Relaxed structures from a DFT study of interstitial vanadium inside the layer in free-standing monolayer 2H-WS2

They can include metastable forms and reference structures, such as a clean host or a free molecule. Learned potentials proposed many of the starting structures, and made any amorphous part.

A slab (S72VW36, charge -1), relaxed in rev-vdW-DF2:
109
Lattice="19.0394 0 0 -9.5197 16.4886 0 0 0 19" pbc="T T F"
S -0.001 2.183 7.721
S -7.629 15.395 7.72
S 7.633 15.399 7.722
S 3.174 1.833 7.968
S 6.353 1.834 7.958
S 9.52 1.833 7.964
S 12.686 1.834 7.959
S 15.863 1.834 7.968
S -1.608 4.642 7.956
S 1.608 4.642 7.955
S 4.765 4.585 7.959
S 7.935 4.581 7.964
S 11.104 4.581 7.965
S 14.274 4.586 7.959
S -3.175 7.346 7.959
S 3.175 7.347 7.96
S 6.347 7.328 7.965
S 9.52 7.326 7.965
S 12.692 7.328 7.964
S 0 7.354 7.956
S -4.745 10.065 7.959
S -1.581 10.079 7.961
S 1.582 10.08 7.962
S 4.746 10.066 7.96
S 7.931 10.069 7.959
S 11.108 10.069 7.959
S -6.304 12.774 7.955
S -3.15 12.811 7.955
S 0.001 12.818 7.961
S 3.152 12.812 7.956
S 6.305 12.776 7.956
S 9.52 12.821 7.968
S -4.695 15.56 7.954
S -1.57 15.565 7.959
S 1.571 15.565 7.959
S 4.698 15.561 7.956
W 0.004 0.001 8.414
W 4.761 2.749 9.528
W 7.934 2.749 9.538
W 11.105 2.749 9.538
W 14.277 2.75 9.529
W -1.573 2.801 9.515
W 1.571 2.801 9.514
W -3.184 5.522 9.534
W 0 5.533 9.531
W 3.184 5.522 9.534
W 6.348 5.497 9.538
W 9.52 5.496 9.54
W 12.691 5.497 9.538
W -4.758 8.245 9.539
W 4.759 8.245 9.54
W 7.933 8.242 9.539
W 11.106 8.242 9.538
W -1.585 8.256 9.539
W 1.586 8.256 9.54
W -6.329 10.97 9.533
W -3.162 10.988 9.539
W 0.001 10.993 9.541
W 3.163 10.988 9.54
W 6.33 10.97 9.534
W 9.52 10.99 9.529
W -7.881 13.726 9.514
W -4.727 13.722 9.53
W -1.577 13.734 9.538
W 1.578 13.734 9.539
W 4.729 13.722 9.531
W 7.883 13.727 9.515
W -6.309 16.449 9.513
W -3.145 16.485 9.533
W 0 16.487 9.539
W 3.146 16.485 9.534
W 6.31 16.452 9.515
V 0.004 0.001 10.567
S 3.158 1.822 11.067
S 6.344 1.833 11.108
S 9.519 1.833 11.114
S 12.695 1.833 11.109
S 15.88 1.824 11.069
S -1.603 4.62 11.098
S 1.602 4.62 11.098
S 4.76 4.577 11.109
S 7.933 4.58 11.114
S 11.106 4.58 11.114
S 14.28 4.578 11.109
S -3.174 7.34 11.117
S 0 7.345 11.118
S 3.174 7.34 11.117
S 6.348 7.327 11.114
S 9.52 7.328 11.114
S 12.692 7.328 11.114
S -4.75 10.07 11.116
S -1.583 10.079 11.119
S 1.583 10.079 11.12
S 4.751 10.07 11.117
S 7.936 10.077 11.11
S 11.105 10.077 11.109
S -6.319 12.791 11.097
S -3.159 12.816 11.117
S 0 12.821 11.119
S 3.16 12.817 11.118
S 6.321 12.792 11.098
S 9.521 12.841 11.069
S -4.717 15.566 11.096
S -1.576 15.567 11.116
S 1.577 15.568 11.116
S 4.719 15.567 11.097
S -0.001 2.122 11.28
S -7.682 15.426 11.28
S 7.686 15.43 11.279
